Relaxed point defects in Y3CaInMgSe8 (Pmn21)

Each is one defect in a periodic cell, named by the atoms that it adds and removes. Nearby atoms may have rearranged, and its site needn't be the most stable one. Unless it was free, the lattice is the bulk crystal's, which may come from another functional.

In in place of one Se atom (Ca4In5Mg4Se31Y12, charge +1), relaxed in r2SCAN+rVV10:
56
Lattice="-8.2443 0 6.8144 -8.2443 0 -6.8144 0 -14.2105 0" pbc="T T T"
Mg -8.281 -9.283 -6.188
Se -8.253 -11.612 -5.062
Se -8.319 -4.682 -5.081
Se -10.197 -1.271 -5.088
Se -10.28 -8.21 -4.96
Se -6.26 -8.214 -4.992
In -7.705 -2.045 -4.163
Y -10.292 -10.626 -3.413
Y -6.255 -10.595 -3.388
Ca -12.323 -0.309 -3.428
Y -8.249 -6.882 -3.307
Ca -4.062 -0.231 -3.219
Mg -12.328 -4.991 -2.828
Mg -4.133 -4.943 -2.789
Se -8.289 -9.359 -1.89
Se -10.379 -12.983 -1.75
Se -6.191 -12.987 -1.789
Se -12.415 -9.486 -1.756
Se -14.373 -13.05 -1.651
Se -2.15 -12.904 -1.748
Se -4.158 -9.512 -1.702
Se -14.325 -6.171 -1.68
Se -4.159 -2.62 -1.683
Se -6.137 -6.018 -1.566
Se -2.124 -5.98 -1.553
Se -12.518 -2.65 -1.617
Se -10.38 -6.025 -1.545
Se -8.323 -2.358 -1.53
In -12.33 -11.788 -0.573
In -4.217 -11.875 -0.548
Y -14.583 -3.982 -0.077
Y -6.245 -3.557 -0.053
Ca -8.27 -14.025 0.021
Y -10.324 -3.61 -0.026
Ca -0.242 -13.894 0.065
Y -12.351 -7.342 0.146
Y -4.143 -7.284 0.125
Y -2.143 -3.535 0.095
In -13.179 -0.729 0.431
Mg -8.234 -9.362 0.612
Se -12.431 -4.824 1.498
Se -4.214 -4.82 1.51
Se -8.282 -4.675 1.732
Se -10.313 -1.267 1.691
Se -6.237 -1.233 1.65
Se -8.295 -11.669 1.761
Se -6.268 -8.257 1.841
Se -10.251 -8.23 1.809
Se -12.404 -11.898 1.977
Se -4.164 -11.918 1.987
In -8.219 -2.303 2.891
Y -6.277 -10.655 3.404
Y -10.305 -10.597 3.404
Y -8.32 -6.938 3.49
Se -8.275 -9.384 4.932
Se -8.216 -2.282 5.462

In in place of one Se atom (Ca4In5Mg4Se31Y12, charge +3), relaxed in r2SCAN+rVV10:
56
Lattice="-8.2443 0 6.8144 -8.2443 0 -6.8144 0 -14.2105 0" pbc="T T T"
Mg -8.232 -9.254 -6.21
Se -8.215 -11.59 -5.104
Se -8.221 -4.677 -5.136
Se -10.221 -8.172 -4.969
Se -6.215 -8.185 -4.999
In -8.878 -2.655 -3.738
Y -10.255 -10.62 -3.467
Y -6.213 -10.609 -3.436
Y -8.199 -6.965 -3.27
Ca -3.99 -0.216 -3.185
Mg -12.289 -5.034 -2.843
Mg -4.16 -4.985 -2.807
Se -8.248 -9.409 -1.9
Se -10.362 -13.01 -1.836
Se -6.166 -12.991 -1.839
Se -4.149 -9.479 -1.753
Se -12.348 -9.448 -1.782
Se -2.132 -12.864 -1.737
Se -14.295 -6.157 -1.686
Se -12.372 -2.606 -1.683
Se -4.166 -2.636 -1.719
Se -14.277 -13.048 -1.618
Se -2.103 -6.007 -1.615
Se -10.296 -5.946 -1.554
Se -6.133 -6.024 -1.526
Se -8.226 -2.261 -1.393
In -4.23 -11.829 -0.587
In -12.212 -11.729 -0.596
Y -14.457 -3.912 -0.216
Y -2.094 -3.593 -0.148
Ca -8.272 -13.841 0.017
Ca -0.165 -13.791 -0.013
Y -6.129 -3.634 0.033
Y -12.309 -7.331 0.138
Y -4.091 -7.313 0.121
Y -10.31 -3.616 0.085
In -13.302 -0.726 0.369
Mg -8.182 -9.317 0.597
Se -12.451 -4.793 1.488
Se -4.035 -4.798 1.497
Se -10.327 -1.188 1.633
Se -6.259 -1.191 1.559
Se -2.021 -1.22 1.58
Se -8.246 -11.608 1.78
Se -10.213 -8.206 1.786
Se -6.214 -8.214 1.836
Se -8.236 -4.622 1.783
Se -12.363 -11.963 1.932
Se -4.153 -11.876 1.947
In -8.223 -2.21 2.848
Ca -4.161 -0.236 3.335
Y -10.285 -10.577 3.39
Y -6.227 -10.592 3.403
Y -8.272 -6.949 3.46
Se -8.25 -9.369 4.918
Se -8.144 -2.206 5.427

In in place of one Se atom (Ca4In5Mg4Se31Y12, charge +5), relaxed in r2SCAN+rVV10:
56
Lattice="-8.2443 0 6.8144 -8.2443 0 -6.8144 0 -14.2105 0" pbc="T T T"
Mg -8.275 -9.264 -6.167
Se -8.281 -4.676 -5.132
Se -8.267 -11.588 -5.031
Se -6.26 -8.215 -4.955
Se -10.284 -8.144 -4.944
In -9.003 -2.707 -3.696
Y -10.301 -10.538 -3.481
Y -6.248 -10.611 -3.36
Y -8.215 -6.972 -3.267
Ca -4.045 -0.186 -3.088
Mg -12.279 -5.485 -2.966
Mg -4.184 -5 -2.819
Se -8.317 -9.422 -1.864
Se -6.177 -12.975 -1.753
Se -12.393 -9.384 -1.781
Se -12.387 -2.683 -1.771
Se -10.406 -13.013 -1.699
Se -2.131 -12.878 -1.667
Se -4.172 -9.476 -1.696
Se -14.345 -6.171 -1.652
Se -4.237 -2.656 -1.731
Se -6.163 -6.059 -1.551
Se -2.142 -5.995 -1.583
Se -10.32 -6.057 -1.505
Se -8.369 -2.242 -1.353
Se -14.056 -13.354 -1.255
In -4.217 -11.811 -0.531
In -12.297 -11.523 -0.454
In -11.935 -0.509 -0.368
Y -14.525 -3.901 -0.239
Y -6.222 -3.678 -0.063
Y -2.177 -3.591 -0.121
Ca -8.233 -13.802 0.088
Ca -0.151 -13.79 0.069
Y -4.128 -7.288 0.106
Y -10.374 -3.752 0.066
Y -12.38 -7.334 0.241
Mg -8.264 -9.288 0.623
Se -12.552 -4.766 1.49
Se -4.15 -4.753 1.502
Se -6.331 -1.236 1.514
Se -2.039 -1.21 1.579
Se -10.499 -1.257 1.654
Se -8.263 -11.585 1.829
Se -6.279 -8.135 1.83
Se -8.305 -4.685 1.766
Se -10.279 -8.216 1.854
Se -12.368 -11.946 2.029
Se -4.188 -11.868 2.016
In -8.091 -2.384 2.904
Ca -4.245 -0.273 3.171
Y -6.242 -10.454 3.326
Y -10.297 -10.576 3.479
Y -8.35 -6.97 3.528
Se -8.223 -9.399 4.972
Se -8.24 -2.193 5.424

In in place of one Se atom (Ca4In5Mg4Se31Y12, charge -1), loosely relaxed in r2SCAN+rVV10:
56
Lattice="-8.2443 0 6.8144 -8.2443 0 -6.8144 0 -14.2105 0" pbc="T T T"
Mg -8.253 -9.254 -6.186
Se -10.142 -1.236 -5.196
Se -8.232 -11.567 -5.112
Se -8.231 -4.586 -5.089
Se -10.257 -8.159 -4.97
Se -6.256 -8.16 -4.978
In -7.641 -1.871 -4.043
Y -10.287 -10.597 -3.387
Y -6.243 -10.575 -3.388
Y -8.233 -6.819 -3.34
Ca -4.139 -0.136 -3.263
Mg -12.328 -5.008 -2.831
Mg -4.128 -4.882 -2.79
Se -10.082 -13.041 -2.102
Se -8.276 -9.284 -1.89
Se -6.215 -12.931 -1.729
Se -2.157 -12.897 -1.739
Se -4.163 -9.431 -1.675
Se -12.379 -2.646 -1.745
Se -4.141 -2.565 -1.681
Se -14.327 -6.098 -1.624
Se -10.385 -6.047 -1.557
Se -6.125 -5.981 -1.57
Se -2.133 -5.964 -1.568
Se -12.391 -9.827 -1.525
Se -8.34 -2.396 -1.431
In -4.201 -11.815 -0.572
In -12.163 -12.426 -0.544
Y -14.469 -3.782 -0.069
Ca -8.32 -14.002 0.005
Ca -0.142 -13.875 -0.036
Y -10.331 -3.626 0
Y -6.224 -3.527 -0.045
Y -12.356 -7.43 0.081
Y -4.144 -7.251 0.146
Y -2.089 -3.524 0.086
In -13.303 -0.714 0.17
Mg -8.218 -9.331 0.622
Se -12.408 -4.877 1.494
Se -4.178 -4.784 1.513
Se -6.257 -1.206 1.607
Se -8.311 -11.625 1.743
Se -8.258 -4.673 1.735
Se -10.375 -1.239 1.667
Se -10.225 -8.174 1.817
Se -6.241 -8.25 1.876
Se -4.146 -11.842 1.954
Se -12.401 -11.762 2.117
In -8.265 -2.258 2.834
Ca -4.019 -0.274 3.267
Y -10.325 -10.567 3.419
Y -6.256 -10.72 3.48
Y -8.283 -6.919 3.507
Se -6.312 -13.194 4.806
Se -8.26 -9.353 4.94
Se -8.227 -2.315 5.385

In in place of one Se atom (Ca4In5Mg4Se31Y12, charge -3), loosely relaxed in r2SCAN+rVV10:
56
Lattice="-8.2443 0 6.8144 -8.2443 0 -6.8144 0 -14.2105 0" pbc="T T T"
Ca -8.249 -14.076 -6.776
Mg -8.242 -9.301 -6.213
Se -8.2 -11.627 -5.154
Se -8.285 -4.756 -5.114
Se -10.154 -1.282 -5.135
Se -10.253 -8.23 -4.988
Se -6.249 -8.222 -4.985
In -7.661 -2.097 -4.083
Y -10.266 -10.664 -3.407
Y -6.205 -10.644 -3.417
Y -8.232 -6.882 -3.312
Ca -3.984 -0.193 -3.18
Mg -12.351 -5.011 -2.815
Mg -4.129 -4.88 -2.774
Se -10.11 -13.079 -2.11
Se -8.25 -9.368 -1.902
Se -6.207 -13 -1.786
Se -4.173 -9.477 -1.677
Se -12.39 -2.677 -1.743
Se -2.062 -12.912 -1.642
Se -12.376 -9.811 -1.567
Se -14.345 -6.121 -1.612
Se -10.4 -6.088 -1.572
Se -6.13 -5.998 -1.573
Se -2.147 -6.008 -1.576
Se -4.172 -2.608 -1.641
Se -8.339 -2.478 -1.471
In -12.249 -12.425 -0.579
In -4.204 -11.89 -0.58
Ca -8.339 -14.105 -0.057
Y -14.5 -3.772 -0.045
Y -12.368 -7.43 0.062
Y -4.132 -7.254 0.114
Y -10.314 -3.644 0.079
Y -6.29 -3.537 0.112
Y -2.05 -3.519 0.054
In -13.158 -0.781 0.293
Mg -8.259 -9.315 0.606
Se -10.652 -1.234 1.445
Se -6.138 -1.135 1.448
Se -12.436 -4.932 1.51
Se -4.143 -4.829 1.522
Se -8.312 -11.624 1.697
Se -10.261 -8.214 1.822
Se -6.264 -8.222 1.809
Se -8.303 -4.594 1.79
Se -4.152 -11.827 1.953
Se -12.336 -11.842 2.157
In -8.241 -0.522 3.248
Ca -4.09 -0.292 3.241
Y -6.261 -10.648 3.421
Y -8.29 -6.8 3.408
Y -10.299 -10.589 3.452
Se -6.386 -13.093 4.707
Se -8.252 -9.295 4.909
Se -8.197 -2.443 5.411

In in place of one Se atom (Ca4In5Mg4Se31Y12, charge +2, atomic moments summing to 0.6 μB), relaxed in r2SCAN+rVV10:
56
Lattice="-8.2443 0 6.8144 -8.2443 0 -6.8144 0 -14.2105 0" pbc="T T T"
Mg -8.248 -9.26 -6.207
Se -10.2 -1.236 -5.166
Se -8.227 -11.59 -5.088
Se -8.293 -4.668 -5.123
Se -10.24 -8.17 -4.977
Se -6.229 -8.193 -5.001
In -8.017 -2.209 -4.08
Y -10.266 -10.602 -3.446
Y -6.227 -10.596 -3.417
Ca -12.326 -0.279 -3.435
Y -8.215 -6.907 -3.291
Ca -3.976 -0.196 -3.175
Mg -12.283 -4.98 -2.852
Mg -4.137 -4.96 -2.815
Se -8.257 -9.368 -1.902
Se -10.324 -12.979 -1.811
Se -6.152 -12.978 -1.81
Se -12.381 -9.49 -1.758
Se -2.117 -12.841 -1.731
Se -4.147 -9.477 -1.737
Se -14.28 -6.184 -1.733
Se -4.169 -2.616 -1.723
Se -14.285 -13.086 -1.603
Se -10.344 -5.991 -1.556
Se -6.128 -6.006 -1.556
Se -2.102 -5.976 -1.591
Se -12.493 -2.607 -1.623
Se -8.301 -2.31 -1.501
In -12.23 -11.785 -0.579
In -4.209 -11.822 -0.558
Y -14.557 -3.999 -0.182
Ca -8.244 -13.946 0.006
Ca -0.198 -13.833 0.021
Y -10.335 -3.609 -0.009
Y -6.208 -3.558 -0.035
Y -2.141 -3.55 -0.022
Y -12.322 -7.34 0.129
Y -4.119 -7.282 0.118
In -13.317 -0.795 0.469
Mg -8.187 -9.362 0.598
Se -12.456 -4.803 1.472
Se -4.158 -4.792 1.489
Se -10.336 -1.218 1.626
Se -6.248 -1.206 1.633
Se -8.28 -4.64 1.726
Se -8.266 -11.654 1.774
Se -6.228 -8.257 1.834
Se -10.216 -8.22 1.776
Se -12.378 -11.944 1.957
Se -4.151 -11.901 1.977
In -8.241 -2.261 2.858
Y -10.291 -10.574 3.383
Y -6.25 -10.64 3.417
Y -8.289 -6.939 3.452
Se -8.261 -9.366 4.915
Se -8.2 -2.245 5.431

In in place of one Se atom (Ca4In5Mg4Se31Y12, charge +4, atomic moments summing to 0.6 μB), relaxed in r2SCAN+rVV10:
56
Lattice="-8.2443 0 6.8144 -8.2443 0 -6.8144 0 -14.2105 0" pbc="T T T"
Mg -8.281 -9.305 -6.172
Se -8.228 -4.687 -5.119
Se -8.284 -11.63 -5.022
Se -6.254 -8.235 -4.98
Se -10.264 -8.2 -4.933
In -8.966 -2.702 -3.7
Y -10.316 -10.602 -3.443
Y -6.268 -10.628 -3.369
Y -8.215 -6.985 -3.264
Ca -4.045 -0.238 -3.168
Mg -12.301 -5.178 -2.862
Mg -4.162 -5.024 -2.792
Se -8.321 -9.434 -1.862
Se -6.19 -13.015 -1.794
Se -12.409 -9.336 -1.841
Se -2.162 -12.898 -1.732
Se -4.189 -9.496 -1.717
Se -4.181 -2.667 -1.721
Se -12.351 -2.645 -1.728
Se -10.569 -13.075 -1.604
Se -14.291 -13.04 -1.59
Se -14.336 -6.13 -1.638
Se -2.123 -6.038 -1.573
Se -6.15 -6.066 -1.528
Se -10.315 -6.004 -1.527
Se -8.279 -2.266 -1.368
In -4.236 -11.847 -0.566
In -12.426 -11.484 -0.522
Y -14.459 -3.868 -0.195
Y -2.115 -3.615 -0.129
In -12.315 -0.427 -0.077
Ca -0.154 -13.78 -0.007
Y -6.154 -3.673 -0.007
Ca -8.264 -13.855 0.07
Y -4.126 -7.33 0.143
Y -10.307 -3.701 0.098
Y -12.357 -7.318 0.202
Mg -8.229 -9.302 0.629
Se -12.48 -4.778 1.512
Se -4.073 -4.801 1.508
Se -6.277 -1.232 1.532
Se -2.024 -1.22 1.582
Se -10.32 -1.27 1.715
Se -8.306 -11.608 1.787
Se -10.261 -8.21 1.829
Se -8.234 -4.683 1.786
Se -6.251 -8.217 1.864
Se -12.414 -11.949 1.968
Se -4.176 -11.88 1.972
In -8.134 -2.319 2.895
Ca -4.218 -0.255 3.236
Y -10.321 -10.578 3.434
Y -6.283 -10.611 3.385
Y -8.305 -6.981 3.512
Se -8.266 -9.409 4.959
Se -8.166 -2.204 5.451

In in place of one Se atom (Ca4In5Mg4Se31Y12, charge -2, atomic moments summing to 0.6 μB), loosely relaxed in r2SCAN+rVV10:
56
Lattice="-8.2443 0 6.8144 -8.2443 0 -6.8144 0 -14.2105 0" pbc="T T T"
Ca -8.305 -14.063 -6.754
Mg -8.261 -9.315 -6.217
Se -8.225 -11.642 -5.123
Se -8.28 -4.739 -5.115
Se -10.177 -1.296 -5.113
Se -10.259 -8.23 -4.987
Se -6.257 -8.228 -5.007
In -7.68 -2.094 -4.124
Y -10.279 -10.646 -3.404
Y -6.211 -10.633 -3.434
Y -8.231 -6.883 -3.315
Ca -3.992 -0.209 -3.174
Mg -12.325 -4.994 -2.821
Mg -4.127 -4.89 -2.782
Se -10.22 -13.055 -2.007
Se -8.25 -9.374 -1.911
Se -6.19 -12.991 -1.805
Se -4.166 -9.491 -1.698
Se -14.325 -6.139 -1.653
Se -12.395 -2.664 -1.691
Se -2.079 -12.9 -1.65
Se -12.399 -9.755 -1.599
Se -10.383 -6.074 -1.567
Se -6.124 -6.005 -1.58
Se -2.138 -6.007 -1.581
Se -4.18 -2.611 -1.648
Se -8.325 -2.47 -1.508
In -12.348 -12.304 -0.589
In -4.212 -11.876 -0.564
Ca -8.308 -14.099 -0.089
Y -14.517 -3.844 -0.082
Y -2.065 -3.521 0.039
Y -12.359 -7.404 0.07
Y -4.129 -7.257 0.102
Y -10.283 -3.648 0.083
Y -6.285 -3.556 0.094
In -13.069 -0.784 0.375
Mg -8.256 -9.329 0.594
Se -12.433 -4.909 1.502
Se -4.141 -4.832 1.515
Se -10.525 -1.229 1.528
Se -6.155 -1.144 1.464
Se -8.303 -11.646 1.697
Se -10.26 -8.228 1.808
Se -6.263 -8.24 1.798
Se -8.283 -4.606 1.779
Se -4.159 -11.85 1.967
Se -12.34 -11.868 2.091
In -8.177 -0.532 3.267
Ca -4.098 -0.316 3.266
Y -10.293 -10.594 3.43
Y -6.27 -10.631 3.404
Y -8.297 -6.812 3.396
Se -6.378 -13.109 4.787
Se -8.26 -9.308 4.901
Se -8.189 -2.421 5.422

In in place of one Mg atom (Ca4In5Mg3Se32Y12, charge -1), relaxed in r2SCAN+rVV10:
56
Lattice="-8.2443 0 6.8144 -8.2443 0 -6.8144 0 -14.2105 0" pbc="T T T"
Ca -8.248 -13.897 -6.757
In -8.217 -9.191 -6.287
Se -8.247 -4.691 -5.13
Se -8.243 -11.675 -4.889
Se -10.387 -8.128 -4.726
Se -6.08 -8.116 -4.698
In -8.247 -2.281 -4.031
Ca -12.377 -0.25 -3.379
Ca -4.118 -0.248 -3.378
Y -10.284 -10.606 -3.326
Y -6.205 -10.606 -3.321
Y -8.247 -6.896 -3.234
Mg -12.368 -4.952 -2.795
Mg -4.13 -4.954 -2.795
Se -8.248 -9.342 -1.852
Se -10.402 -12.987 -1.743
Se -6.089 -12.984 -1.737
Se -12.463 -9.548 -1.696
Se -4.029 -9.549 -1.69
Se -12.389 -2.611 -1.699
Se -4.111 -2.612 -1.702
Se -14.401 -6.021 -1.601
Se -2.093 -6.013 -1.604
Se -10.384 -5.988 -1.525
Se -6.109 -5.994 -1.52
Se -8.248 -2.345 -1.49
In -12.476 -11.948 -0.598
In -4.015 -11.947 -0.594
Ca -8.248 -13.979 -0.033
Y -14.407 -3.602 -0.03
Y -10.364 -3.571 -0.015
Y -6.132 -3.573 -0.015
Y -2.089 -3.599 -0.033
Y -12.438 -7.315 0.115
Y -4.053 -7.314 0.117
Mg -8.242 -9.313 0.634
Se -12.385 -4.822 1.508
Se -4.107 -4.821 1.509
Se -8.248 -11.675 1.615
Se -14.451 -1.239 1.602
Se -10.277 -1.22 1.611
Se -6.215 -1.22 1.608
Se -2.044 -1.238 1.602
Se -10.275 -8.186 1.733
Se -6.212 -8.19 1.743
Se -8.247 -4.643 1.663
Se -12.433 -11.901 1.944
Se -4.061 -11.901 1.948
In -8.245 -2.262 2.811
Y -10.272 -10.639 3.261
Y -6.226 -10.642 3.264
Y -8.248 -6.941 3.382
Se -8.251 -9.386 4.573
Se -10.268 -12.987 4.959
Se -6.227 -12.99 4.96
Se -8.247 -2.291 5.354

Y in place of one Ca atom (Ca7In8Mg8Se64Y25, charge +1), relaxed in r2SCAN+rVV10:
112
Lattice="8.2443 0 13.6289 -8.2443 0 13.6289 8.2443 -14.2105 0" pbc="T T T"
In 0.001 -2.277 2.825
Y 6.203 -10.623 3.416
Mg 4.122 -4.922 4.03
Se 8.245 -9.369 4.911
Se 6.155 -12.984 5.028
Se 10.334 -12.984 5.03
Se 4.124 -9.535 5.107
Se 4.119 -2.596 5.13
Se 2.116 -6.01 5.235
Se 6.129 -6.01 5.234
Se 0 -2.305 5.356
In 4.119 -11.939 6.228
Y 2.104 -3.589 6.803
Y 6.143 -3.585 6.798
Ca 8.244 -13.942 6.857
Y 4.125 -7.298 6.913
Mg 8.244 -9.297 7.429
Se 4.125 -4.846 8.327
Se -2.039 -1.232 8.432
Se 2.039 -1.232 8.433
Se 0.001 -4.674 8.499
Se 8.244 -11.611 8.555
Se 2.004 -8.202 8.645
Se 6.241 -8.201 8.64
Se 4.116 -11.895 8.772
In 0 -2.276 9.626
Y 2.017 -10.608 10.201
Y 6.222 -10.617 10.213
Y 10.267 -10.619 10.213
Y 0.001 -6.894 10.322
Y 8.245 -6.906 10.309
Ca -4.122 -0.265 10.255
Ca 4.122 -0.265 10.256
Mg 4.121 -4.912 10.836
Se 0.001 -9.358 11.732
Se 8.245 -9.355 11.736
Se 6.143 -12.979 11.844
Se 10.346 -12.979 11.845
Se 2.047 -12.984 11.885
Se 14.442 -12.984 11.884
Se 4.111 -9.538 11.918
Se 12.379 -9.537 11.918
Se -2.123 -6.007 12.049
Se 2.123 -6.009 12.049
Se 6.134 -5.995 12.047
Se 10.356 -5.996 12.047
Se -4.123 -2.59 11.952
Se 4.123 -2.59 11.953
Se -0.001 -2.315 12.168
Se 8.244 -2.247 12.176
In 4.13 -11.923 13.048
In 12.36 -11.923 13.048
Y -6.138 -3.589 13.602
Y -2.1 -3.585 13.618
Y 2.1 -3.586 13.617
Y 6.138 -3.588 13.603
Y 0 -13.93 13.664
Ca 8.244 -13.945 13.665
Y 4.123 -7.298 13.732
Y 12.367 -7.298 13.732
Mg 0 -9.294 14.235
Mg 8.244 -9.285 14.247
Se -4.134 -4.835 15.148
Se 4.134 -4.835 15.148
Se -6.252 -1.163 15.203
Se -2.036 -1.232 15.246
Se 2.036 -1.232 15.245
Se 6.253 -1.164 15.204
Se -0.001 -11.65 15.341
Se 0.001 -4.674 15.315
Se 8.245 -4.651 15.318
Se 8.244 -11.605 15.361
Se -2 -8.22 15.454
Se 2 -8.221 15.453
Se 6.241 -8.194 15.456
Se 10.249 -8.195 15.456
Se 4.118 -11.897 15.581
Se 12.37 -11.897 15.581
In 0 -2.275 16.443
Y 2.041 -10.625 17.044
Y 6.22 -10.615 17.026
Y 10.268 -10.616 17.026
Y 0.001 -6.902 17.132
Y 8.245 -6.903 17.139
Ca -4.11 -0.257 17.073
Ca 4.11 -0.257 17.073
Mg 4.121 -4.922 17.659
Se 8.245 -9.358 18.552
Se 6.159 -12.975 18.652
Se 10.33 -12.975 18.653
Se 4.121 -9.535 18.736
Se 4.125 -2.597 18.759
Se 2.115 -6.012 18.863
Se 6.128 -6.009 18.863
Se 0 -2.319 18.984
In 4.126 -11.939 19.856
Y 2.102 -3.586 20.427
Y 6.14 -3.588 20.431
Ca 8.244 -13.947 20.468
Y 4.121 -7.299 20.541
Mg 8.244 -9.292 21.062
Se 4.12 -4.847 21.955
Se -2.043 -1.22 22.054
Se 2.044 -1.22 22.054
Se 8.244 -11.616 22.178
Se 0.001 -4.653 22.151
Se 2.004 -8.202 22.268
Se 6.24 -8.202 22.274
Se 4.129 -11.895 22.401
In 0.001 -2.244 23.239
Y 6.228 -10.607 23.829
Mg 4.123 -4.912 24.465

In in place of one Mg atom (Ca8In9Mg7Se64Y24, charge +1), relaxed in r2SCAN+rVV10:
112
Lattice="8.2443 0 13.6289 -8.2443 0 13.6289 8.2443 -14.2105 0" pbc="T T T"
In 0 -2.279 2.822
Y 6.192 -10.635 3.476
Mg 4.102 -4.905 4.031
Se 8.245 -9.34 4.919
Se 6.158 -12.99 5.043
Se 10.331 -12.989 5.043
Se 4.107 -9.532 5.118
Se 4.121 -2.592 5.144
Se 6.104 -6.01 5.241
Se 2.114 -6.007 5.25
Se -0.001 -2.309 5.361
In 4.107 -11.945 6.225
Y 2.099 -3.576 6.808
Y 6.143 -3.575 6.814
Ca 8.244 -13.957 6.878
Y 4.106 -7.299 6.939
Mg 8.245 -9.294 7.439
Se 4.12 -4.843 8.334
Se -2.04 -1.231 8.449
Se 2.039 -1.231 8.449
Se 0 -4.665 8.504
Se 8.244 -11.608 8.556
Se 6.239 -8.204 8.643
Se 1.992 -8.202 8.672
Se 4.145 -11.906 8.764
In 0 -2.268 9.639
Y 2.059 -10.649 10.192
Y 6.229 -10.616 10.225
Y 10.259 -10.617 10.225
Y 8.245 -6.903 10.302
Y 0.001 -6.844 10.318
Ca -4.122 -0.267 10.276
Ca 4.122 -0.267 10.276
Mg 4.116 -4.904 10.842
Se 0.001 -9.355 11.72
Se 8.244 -9.345 11.744
Se 6.16 -12.975 11.85
Se 2.084 -12.965 11.857
Se 10.33 -12.974 11.851
Se 14.406 -12.965 11.856
Se 4.111 -9.538 11.918
Se 12.378 -9.537 11.918
Se 6.136 -5.988 12.036
Se 10.352 -5.989 12.036
Se -4.119 -2.598 11.973
Se 4.118 -2.597 11.973
Se -2.123 -6.019 12.062
Se 2.124 -6.019 12.062
Se -0.001 -2.33 12.178
Se 8.244 -2.347 12.163
In 4.132 -11.935 13.048
In 12.359 -11.935 13.049
Ca 0 -13.999 13.63
Y -6.144 -3.582 13.638
Y -2.098 -3.591 13.632
Y 2.097 -3.591 13.632
Y 6.143 -3.582 13.638
Ca 8.244 -13.957 13.667
Y 4.186 -7.288 13.685
Y 12.304 -7.288 13.685
In 0 -9.309 14.262
Mg 8.245 -9.293 14.254
Se -4.12 -4.868 15.149
Se 4.12 -4.868 15.148
Se 0 -4.684 15.334
Se 8.244 -4.677 15.33
Se -6.212 -1.223 15.255
Se -2.037 -1.235 15.252
Se 2.037 -1.235 15.252
Se 6.212 -1.223 15.255
Se 0 -11.656 15.4
Se 8.244 -11.615 15.362
Se -2.019 -8.19 15.475
Se 2.02 -8.19 15.474
Se 6.239 -8.202 15.465
Se 10.25 -8.202 15.465
Se 4.108 -11.877 15.59
Se 12.381 -11.877 15.59
In 0 -2.272 16.447
Y 6.23 -10.625 17.029
Y 10.259 -10.625 17.029
Y 2.053 -10.635 17.104
Y 8.245 -6.9 17.149
Ca -4.117 -0.262 17.07
Ca 4.116 -0.262 17.07
Y 0.001 -6.84 17.206
Mg 4.142 -4.905 17.659
Se 8.245 -9.359 18.558
Se 6.166 -12.983 18.655
Se 10.323 -12.982 18.656
Se 4.139 -9.532 18.747
Se 4.122 -2.592 18.773
Se 2.141 -6.01 18.87
Se 6.13 -6.007 18.879
Se -0.001 -2.32 18.987
In 4.138 -11.945 19.854
Y 2.101 -3.575 20.443
Y 6.145 -3.576 20.437
Ca 8.244 -13.952 20.489
Y 4.14 -7.299 20.568
Mg 8.244 -9.283 21.068
Se 4.125 -4.843 21.963
Se 0 -4.678 22.124
Se -2.038 -1.226 22.073
Se 2.038 -1.226 22.073
Se 8.243 -11.602 22.188
Se 2.006 -8.204 22.271
Se 6.253 -8.201 22.302
Se 4.099 -11.906 22.393
In 0 -2.281 23.252
Y 6.185 -10.648 23.821
Mg 4.128 -4.905 24.471
